Relaxed surfaces of LaNiSi2 (Cmcm)

Miller indices refer to the conventional cell with roughly a = 4.2 Å, b = 16.6 Å, c = 4.1 Å. A slab's termination, or an adsorbate's site, needn't be the most stable one. Unless it was free, the lattice is the bulk crystal's, which may come from another functional.

A (110) slab (4 La, 4 Ni and 8 Si atoms), relaxed in RPBE:
16
Lattice="4.1392 0 0 0 8.6571 0 0 0 23.0118" pbc="T T F"
La 1.035 6.758 7.956
Si 3.104 4.556 8.478
Ni 1.035 3.495 8.808
Si 1.035 1.148 9.058
Si 3.104 8.527 9.583
Ni 3.104 6.267 10.215
Si 1.035 5.111 10.507
La 3.104 2.738 11.06
La 1.035 8.017 11.952
Si 3.104 5.643 12.505
Ni 1.035 4.487 12.797
Si 1.035 2.227 13.429
Si 3.104 0.95 13.954
Ni 3.104 7.259 14.204
Si 1.035 6.199 14.533
La 3.104 3.996 15.056

A (110) slab with C added as an adsorbate (1 C, 8 La, 8 Ni and 16 Si atoms), relaxed in RPBE with the first 16 atoms held:
33
Lattice="8.2785 0 0 0 8.6571 0 0 0 23.0118" pbc="T T F"
La 1.035 6.758 6.706
La 5.174 6.758 6.706
Si 3.104 4.556 7.228
Si 7.244 4.556 7.228
Ni 1.035 3.495 7.558
Ni 5.174 3.495 7.558
Si 1.035 1.148 7.808
Si 5.174 1.148 7.808
Si 3.104 8.527 8.333
Si 7.244 8.527 8.333
Ni 3.104 6.267 8.965
Ni 7.244 6.267 8.965
Si 1.035 5.111 9.257
Si 5.174 5.111 9.257
La 3.104 2.738 9.81
La 7.244 2.738 9.81
La 5.237 7.961 10.657
La 1.126 8.105 10.838
Si 3.078 5.596 11.228
Si 7.195 5.678 11.282
Ni 0.947 4.592 11.512
Ni 5.171 4.466 11.551
Si 5.365 2.202 12.233
Si 0.753 2.399 12.151
C 2.355 1.676 12.285
Si 7.261 0.908 12.7
Si 3.646 0.638 12.909
Ni 3.269 7.058 13.034
Ni 7.37 7.247 13.01
Si 5.328 6.144 13.302
Si 1.154 6.152 13.345
La 3.104 3.758 13.68
La 7.274 4.028 13.915

A (110) slab with C added as an adsorbate (1 C, 8 La, 8 Ni and 16 Si atoms), relaxed in RPBE with the first 16 atoms held:
33
Lattice="8.2785 0 0 0 8.6571 0 0 0 23.0118" pbc="T T F"
La 1.035 6.758 6.706
La 5.174 6.758 6.706
Si 3.104 4.556 7.228
Si 7.244 4.556 7.228
Ni 1.035 3.495 7.558
Ni 5.174 3.495 7.558
Si 1.035 1.148 7.808
Si 5.174 1.148 7.808
Si 3.104 8.527 8.333
Si 7.244 8.527 8.333
Ni 3.104 6.267 8.965
Ni 7.244 6.267 8.965
Si 1.035 5.111 9.257
Si 5.174 5.111 9.257
La 3.104 2.738 9.81
La 7.244 2.738 9.81
La 1.035 8.004 10.732
La 5.174 8.058 10.699
Si 3.15 5.639 11.258
Si 7.198 5.639 11.258
Ni 1.034 4.493 11.464
Ni 5.174 4.478 11.528
Si 5.174 2.197 12.155
Si 1.035 2.346 12.407
Si 3.095 0.923 12.711
Si 7.254 0.923 12.711
Ni 3.052 7.189 12.996
Ni 7.297 7.189 12.996
Si 5.174 6.226 13.197
Si 1.035 6.011 13.292
C 1.035 4.039 13.448
La 3.324 3.912 13.963
La 7.024 3.912 13.963

A (110) slab (8 La, 8 Ni and 16 Si atoms), relaxed in RPBE with the first 16 atoms held:
32
Lattice="8.2785 0 0 0 8.6571 0 0 0 23.0118" pbc="T T F"
La 1.035 6.758 6.706
La 5.174 6.758 6.706
Si 3.104 4.556 7.228
Si 7.244 4.556 7.228
Ni 1.035 3.495 7.558
Ni 5.174 3.495 7.558
Si 1.035 1.148 7.808
Si 5.174 1.148 7.808
Si 3.104 8.527 8.333
Si 7.244 8.527 8.333
Ni 3.104 6.267 8.965
Ni 7.244 6.267 8.965
Si 1.035 5.111 9.257
Si 5.174 5.111 9.257
La 3.104 2.738 9.81
La 7.244 2.738 9.81
La 1.035 8.02 10.708
La 5.174 8.02 10.708
Si 3.105 5.65 11.257
Si 7.243 5.65 11.256
Ni 1.035 4.493 11.548
Ni 5.174 4.493 11.548
Si 1.035 2.233 12.179
Si 5.174 2.233 12.177
Si 3.105 0.955 12.711
Si 7.243 0.955 12.709
Ni 3.104 7.261 12.96
Ni 7.244 7.262 12.959
Si 1.035 6.199 13.289
Si 5.174 6.199 13.288
La 3.104 3.996 13.811
La 7.243 3.996 13.811
